Relaxed structures: Fm-3m PbTe(100) on P-3m1 Pr2O3(0001)

3 cells of PbTe(100) on 5 of Pr2O3(0001), with [001] along [1-100]; the film is strained by +3.3% and −0.6% in the plane and +0.0% along its normal. The learned potential PET-MAD placed the film on the substrate, for up to three pairs of terminations. DFT then relaxed up to 6 Å on each side of the interface, with the rest of the substrate held and the rest of the film rigid, and the same atoms of each slab alone.

The interface (45 O, 21 Pb, 30 Pr and 21 Te atoms), relaxed in r2SCAN+rVV10:
117
Lattice="0 6.7234 0 -9.7045 -3.3617 0 0 0 53.76" pbc="T T F"
O -5.823 -1.123 7.39
O -7.764 2.239 7.39
O -3.883 2.239 7.39
O -0.001 2.239 7.39
O -1.942 5.6 7.39
Pr -7.766 -2.245 8.047
Pr -5.825 1.116 8.047
Pr -1.943 1.116 8.047
Pr -3.884 4.478 8.047
Pr -0.002 4.478 8.047
O -9.701 -3.355 9.6
O -7.761 0.006 9.6
O -3.879 0.006 9.6
O -5.82 3.368 9.6
O -1.938 3.368 9.6
Pr -5.825 -1.122 11.115
Pr -7.766 2.24 11.115
Pr -3.884 2.239 11.115
Pr -0.002 2.24 11.115
Pr -1.943 5.601 11.115
O -7.762 -2.24 11.798
O -9.703 1.121 11.798
O -5.821 1.121 11.798
O -1.939 1.121 11.798
O -3.88 4.483 11.798
O -5.823 -1.121 13.589
O -7.764 2.241 13.589
O -3.882 2.241 13.589
O 0 2.241 13.589
O -1.941 5.603 13.589
Pr -7.764 -2.241 14.238
Pr -5.823 1.121 14.238
Pr -1.941 1.121 14.238
Pr -3.882 4.482 14.238
Pr 0 4.482 14.238
O -7.764 0 15.726
O -3.882 0 15.726
O 0 0 15.726
O -5.823 3.362 15.726
O -1.941 3.362 15.726
Pr -5.823 -1.121 17.213
Pr -7.764 2.241 17.213
Pr -3.882 2.241 17.213
Pr 0 2.241 17.213
Pr -1.941 5.603 17.213
O -7.764 -2.241 17.862
O -5.823 1.121 17.862
O -1.941 1.121 17.862
O -3.882 4.482 17.862
O 0 4.482 17.862
O -5.789 -1.163 19.582
O -3.915 2.198 19.583
O -7.731 2.233 19.716
O 0 2.339 19.664
O -1.972 5.596 19.716
Pr -7.763 -2.199 20.276
Pr -5.799 1.035 20.3
Pr -1.94 1.164 20.276
Pr -3.904 4.398 20.3
Pr 0.001 4.574 20.328
O -9.702 -3.074 21.637
O -7.374 -0.182 21.83
O -2.329 3.183 21.828
O -3.93 -0.121 21.965
O -5.773 3.244 21.968
O -9.703 1.109 22.777
Pr -9.702 -1.211 23.137
Pr -7.704 2.212 23.238
Pr -1.997 5.573 23.235
Pr -5.857 -1.201 23.454
Pr -3.844 2.163 23.454
O -7.855 -2.322 23.904
O -1.847 1.039 23.896
O -5.928 1.056 24.269
O -3.771 4.417 24.269
Te -9.691 1.368 26.225
Pb -9.696 -2.277 26.748
Pb -6.351 1.146 26.661
Pb -3.341 4.509 26.662
Te -6.451 -2.002 26.827
Te -3.232 1.361 26.825
Te -9.697 -2.121 29.836
Pb -6.4 -1.893 29.978
Te -6.479 1.322 30.024
Pb -9.689 1.388 29.998
Pb -3.278 1.472 29.975
Te -3.208 4.678 30.024
Pb -9.692 -2.078 33.226
Te -6.457 -2.078 33.226
Te -9.692 1.284 33.226
Pb -6.457 1.284 33.226
Te -3.222 1.284 33.226
Pb -3.222 4.646 33.226
Te -9.692 -2.078 36.48
Pb -6.457 -2.078 36.48
Pb -9.692 1.284 36.48
Te -6.457 1.284 36.48
Pb -3.222 1.284 36.48
Te -3.222 4.646 36.48
Pb -9.692 -2.078 39.735
Te -6.457 -2.078 39.735
Te -9.692 1.284 39.735
Pb -6.457 1.284 39.735
Te -3.222 1.284 39.735
Pb -3.222 4.646 39.735
Te -9.687 -2.095 43.034
Te -6.453 1.267 43.034
Te -3.218 4.629 43.034
Pb -6.452 -2.076 43.133
Pb -9.687 1.286 43.133
Pb -3.217 1.286 43.133
Pb -9.696 -2.055 46.094
Pb -6.461 1.307 46.094
Pb -3.226 4.669 46.094
Te -6.458 -2.089 46.243
Te -9.693 1.272 46.243
Te -3.223 1.272 46.243

The strained slab of Fm-3m PbTe(100) alone (21 Pb and 21 Te atoms), relaxed in r2SCAN+rVV10:
42
Lattice="0 6.7234 0 -9.7045 -3.3617 0 0 0 33.6" pbc="T T F"
Te -6.454 -2.158 7.047
Te -9.69 1.204 7.045
Te -3.22 1.201 7.043
Pb -9.691 -1.902 7.182
Pb -6.458 1.458 7.184
Pb -3.222 4.826 7.183
Te -9.686 -2.139 10.246
Pb -6.448 -2.084 10.173
Te -6.449 1.221 10.244
Pb -9.683 1.274 10.173
Pb -3.215 1.273 10.174
Te -3.212 4.585 10.245
Pb -9.688 -2.062 13.54
Te -6.454 -2.062 13.54
Te -9.688 1.3 13.54
Pb -6.454 1.3 13.54
Te -3.219 1.3 13.54
Pb -3.219 4.661 13.54
Te -9.688 -2.062 16.795
Pb -6.454 -2.062 16.795
Pb -9.688 1.3 16.795
Te -6.454 1.3 16.795
Pb -3.219 1.3 16.795
Te -3.219 4.661 16.795
Pb -9.688 -2.062 20.049
Te -6.454 -2.062 20.049
Te -9.688 1.3 20.049
Pb -6.454 1.3 20.049
Te -3.219 1.3 20.049
Pb -3.219 4.661 20.049
Te -9.684 -2.079 23.348
Te -6.449 1.283 23.348
Te -3.215 4.644 23.348
Pb -6.448 -2.06 23.447
Pb -9.683 1.302 23.447
Pb -3.213 1.301 23.447
Pb -9.692 -2.039 26.408
Pb -6.458 1.323 26.408
Pb -3.223 4.684 26.408
Te -6.455 -2.074 26.557
Te -9.689 1.288 26.557
Te -3.22 1.288 26.557
